Relaxed structures: Fm-3m MnS(100) on P42/mnm SnO2(100)

3 cells of MnS(100) on 5 of SnO2(100), with [01-3] along [012]; the film is strained by −1.6% and −2.5% in the plane and +1.4% along its normal. The learned potential PET-MAD placed the film on the substrate, for up to three pairs of terminations. DFT then relaxed up to 6 Å on each side of the interface, with the rest of the substrate held and the rest of the film rigid, and the same atoms of each slab alone.

The interface (42 Mn, 80 O, 42 S and 40 Sn atoms), relaxed in r2SCAN+rVV10:
204
Lattice="-6.4097 4.7519 0 -3.2048 -9.5039 0 0 0 50.4" pbc="T T F"
O -3.206 -7.779 6.661
O -6.411 -3.027 6.661
O -3.206 -3.027 6.661
O -6.41 1.725 6.661
O -3.206 1.725 6.661
Sn -4.808 -7.183 7.696
Sn -8.013 -2.431 7.696
Sn -4.808 -2.431 7.696
Sn -1.603 -2.431 7.696
Sn -4.808 2.321 7.696
O -6.41 -6.079 8.555
O -3.205 -6.079 8.555
O -6.41 -1.327 8.555
O -3.205 -1.327 8.555
O -6.41 3.425 8.555
O -8.013 -3.779 9.213
O -4.809 -3.779 9.213
O -1.604 -3.779 9.213
O -4.809 0.973 9.213
O -1.604 0.973 9.213
Sn -3.206 -9.499 10.097
Sn -6.411 -4.747 10.097
Sn -3.206 -4.747 10.097
Sn -6.411 0.005 10.097
Sn -3.206 0.005 10.097
O -8.013 -5.681 11.005
O -4.809 -5.681 11.005
O -8.013 -0.93 11.005
O -4.809 -0.93 11.005
O -1.604 -0.93 11.005
O -3.205 -8.053 11.557
O -6.41 -3.301 11.557
O -3.205 -3.301 11.557
O -6.41 1.451 11.557
O -3.205 1.451 11.557
Sn -4.807 -7.128 12.469
Sn -8.012 -2.376 12.469
Sn -4.807 -2.376 12.469
Sn -1.602 -2.376 12.469
Sn -4.807 2.376 12.469
O -6.41 -6.204 13.393
O -3.205 -6.204 13.393
O -6.41 -1.452 13.393
O -3.205 -1.452 13.393
O -6.41 3.3 13.393
O -8.012 -3.828 13.922
O -4.807 -3.828 13.922
O -1.602 -3.828 13.922
O -4.807 0.923 13.922
O -1.602 0.924 13.922
Sn -6.41 -4.752 14.845
Sn -3.205 -4.752 14.845
Sn -6.41 0 14.845
Sn -3.205 0 14.845
Sn 0 0 14.845
O -8.012 -5.676 15.769
O -4.807 -5.676 15.769
O -8.012 -0.924 15.769
O -4.807 -0.923 15.769
O -1.602 -0.923 15.769
O -3.205 -8.052 16.298
O -6.41 -3.299 16.298
O -3.205 -3.3 16.298
O -6.41 1.452 16.298
O -3.205 1.452 16.298
Sn -4.807 -7.128 17.221
Sn -8.012 -2.376 17.221
Sn -4.807 -2.376 17.221
Sn -1.602 -2.376 17.221
Sn -4.807 2.376 17.221
O -6.41 -6.204 18.145
O -3.205 -6.204 18.145
O -6.41 -1.452 18.145
O -3.205 -1.452 18.145
O -6.41 3.3 18.145
O -8.012 -3.828 18.674
O -4.807 -3.828 18.674
O -1.602 -3.828 18.674
O -4.807 0.923 18.674
O -1.602 0.924 18.674
Sn -6.41 -4.752 19.597
Sn -3.205 -4.752 19.597
Sn -6.41 0 19.597
Sn -3.205 0 19.597
Sn 0 0 19.597
O -8.006 -5.692 20.508
O -4.808 -5.668 20.502
O -8.012 -0.904 20.544
O -4.811 -0.924 20.528
O -1.604 -0.935 20.527
O -3.164 -8.05 21.093
O -6.429 -3.302 21.107
O -3.224 -3.331 21.088
O -6.422 1.41 21.079
O -3.192 1.434 21.067
Sn -4.79 -7.099 21.923
Sn -4.809 2.353 21.946
Sn -4.827 -2.36 22.003
Sn -1.618 -2.428 21.981
Sn -7.987 -2.296 22.034
O -6.417 3.327 22.797
O -6.411 -6.168 22.852
O -3.231 -6.141 22.91
O -3.198 -1.422 22.853
O -6.372 -1.369 22.991
O -4.809 -3.757 23.515
O -4.8 1.039 23.51
O -1.584 1.121 23.489
O -8.018 -3.688 23.557
O -1.625 -3.72 23.635
Sn -6.42 4.707 24.24
Sn -6.45 -4.806 24.321
Sn -3.148 0 24.263
Sn -3.221 -4.831 24.456
Sn -6.38 0.063 24.574
O -8.096 -5.607 25.291
O -8.014 -1.018 25.326
O -1.559 -0.7 25.269
O -4.586 -0.542 25.514
O -4.944 -5.228 25.591
S -6.648 1.111 26.962
Mn -5.59 3.361 27.235
Mn -7.489 -1.489 27.313
Mn -4.185 -0.06 27.569
Mn -5.605 -4.81 27.693
S -8.181 -3.816 27.81
S -3.322 2.367 27.78
S -5.067 -2.359 27.863
S -3.256 -5.425 28.049
Mn -2.573 -3.01 28.023
Mn -4.152 -7.874 28.118
S -1.748 -0.716 28.06
Mn -8.151 -3.888 30.361
Mn -5.027 -2.29 30.397
Mn -3.419 2.463 30.359
Mn -3.334 -5.448 30.53
S -5.767 -4.685 30.488
S -2.532 -3.076 30.517
S -7.369 -1.462 30.534
Mn -1.747 -0.691 30.491
S -4.205 0.089 30.451
S -5.78 3.233 30.503
S -4.167 -7.819 30.573
Mn -6.546 0.864 30.65
Mn -4.17 -7.823 33.101
S -3.368 -5.447 33.101
Mn -5.772 -4.655 33.101
S -8.176 -3.863 33.101
Mn -2.567 -3.071 33.101
S -4.971 -2.279 33.101
Mn -7.374 -1.487 33.101
S -1.766 -0.695 33.101
Mn -4.17 0.097 33.101
S -6.573 0.889 33.101
S -3.368 2.473 33.101
Mn -5.772 3.265 33.101
S -4.176 -7.809 35.71
Mn -3.375 -5.433 35.71
S -5.779 -4.641 35.71
Mn -8.183 -3.849 35.71
S -2.574 -3.057 35.71
Mn -4.978 -2.265 35.71
S -7.381 -1.473 35.71
Mn -1.773 -0.681 35.71
S -4.176 0.111 35.71
Mn -6.58 0.903 35.71
Mn -3.375 2.487 35.71
S -5.779 3.279 35.71
Mn -4.183 -7.795 38.319
S -3.382 -5.42 38.319
Mn -5.786 -4.627 38.319
S -8.189 -3.836 38.319
Mn -2.581 -3.044 38.319
S -4.985 -2.252 38.319
Mn -7.388 -1.46 38.319
S -1.78 -0.668 38.319
Mn -4.183 0.124 38.319
S -6.587 0.916 38.319
S -3.382 2.5 38.319
Mn -5.786 3.292 38.319
S -4.183 -7.795 40.924
S -5.785 -4.627 40.923
S -2.58 -3.043 40.923
S -7.387 -1.459 40.924
S -4.183 0.125 40.924
S -5.785 3.293 40.923
Mn -3.381 -5.419 41.016
Mn -8.188 -3.835 41.015
Mn -4.983 -2.251 41.015
Mn -1.778 -0.667 41.015
Mn -6.586 0.917 41.016
Mn -3.381 2.501 41.016
Mn -4.181 -7.792 43.464
Mn -5.783 -4.624 43.462
Mn -2.579 -3.04 43.462
Mn -7.385 -1.456 43.464
Mn -4.181 0.128 43.464
Mn -5.783 3.296 43.462
S -3.38 -5.415 43.662
S -8.188 -3.83 43.662
S -4.983 -2.246 43.662
S -1.779 -0.662 43.662
S -6.585 0.921 43.662
S -3.38 2.505 43.662

The strained slab of Fm-3m MnS(100) alone (42 Mn and 42 S atoms), relaxed in r2SCAN+rVV10:
84
Lattice="-6.4097 4.7519 0 -3.2048 -9.5039 0 0 0 30.24" pbc="T T F"
S -3.361 -5.467 7.191
S -8.168 -3.883 7.191
S -4.963 -2.299 7.191
S -1.758 -0.715 7.191
S -6.566 0.869 7.191
S -3.361 2.453 7.191
Mn -4.151 -7.863 7.418
Mn -5.753 -4.695 7.418
Mn -2.548 -3.111 7.418
Mn -7.355 -1.527 7.418
Mn -4.151 0.057 7.418
Mn -5.753 3.225 7.418
Mn -3.379 -5.428 9.803
Mn -8.186 -3.844 9.804
Mn -4.981 -2.26 9.804
Mn -1.776 -0.676 9.804
Mn -6.583 0.908 9.804
Mn -3.379 2.492 9.804
S -4.174 -7.814 9.915
S -5.776 -4.646 9.915
S -2.571 -3.062 9.915
S -7.379 -1.478 9.915
S -4.174 0.106 9.915
S -5.776 3.274 9.915
Mn -4.165 -7.831 12.512
S -3.364 -5.455 12.512
Mn -5.767 -4.663 12.512
S -8.171 -3.871 12.512
Mn -2.563 -3.079 12.512
S -4.966 -2.287 12.512
Mn -7.37 -1.495 12.512
S -1.761 -0.703 12.512
Mn -4.165 0.089 12.512
S -6.569 0.881 12.512
S -3.364 2.465 12.512
Mn -5.767 3.257 12.512
S -4.172 -7.817 15.121
Mn -3.371 -5.441 15.121
S -5.774 -4.649 15.121
Mn -8.178 -3.857 15.121
S -2.57 -3.065 15.121
Mn -4.973 -2.273 15.121
S -7.377 -1.481 15.121
Mn -1.768 -0.689 15.121
S -4.172 0.103 15.121
Mn -6.576 0.895 15.121
Mn -3.371 2.479 15.121
S -5.774 3.271 15.121
Mn -4.179 -7.804 17.73
S -3.378 -5.428 17.73
Mn -5.781 -4.636 17.73
S -8.185 -3.844 17.73
Mn -2.576 -3.052 17.73
S -4.98 -2.26 17.73
Mn -7.384 -1.468 17.73
S -1.775 -0.676 17.73
Mn -4.179 0.116 17.73
S -6.582 0.908 17.73
S -3.378 2.492 17.73
Mn -5.781 3.284 17.73
S -4.178 -7.803 20.335
S -5.78 -4.635 20.334
S -2.575 -3.051 20.334
S -7.383 -1.467 20.335
S -4.178 0.117 20.335
S -5.78 3.285 20.334
Mn -3.377 -5.427 20.427
Mn -8.183 -3.843 20.426
Mn -4.979 -2.259 20.426
Mn -1.774 -0.675 20.426
Mn -6.581 0.909 20.427
Mn -3.377 2.493 20.427
Mn -4.176 -7.8 22.874
Mn -5.779 -4.632 22.873
Mn -2.574 -3.048 22.873
Mn -7.381 -1.464 22.874
Mn -4.176 0.12 22.874
Mn -5.779 3.288 22.873
S -3.376 -5.423 23.073
S -8.184 -3.838 23.073
S -4.979 -2.254 23.073
S -1.774 -0.67 23.073
S -6.581 0.913 23.073
S -3.376 2.497 23.073
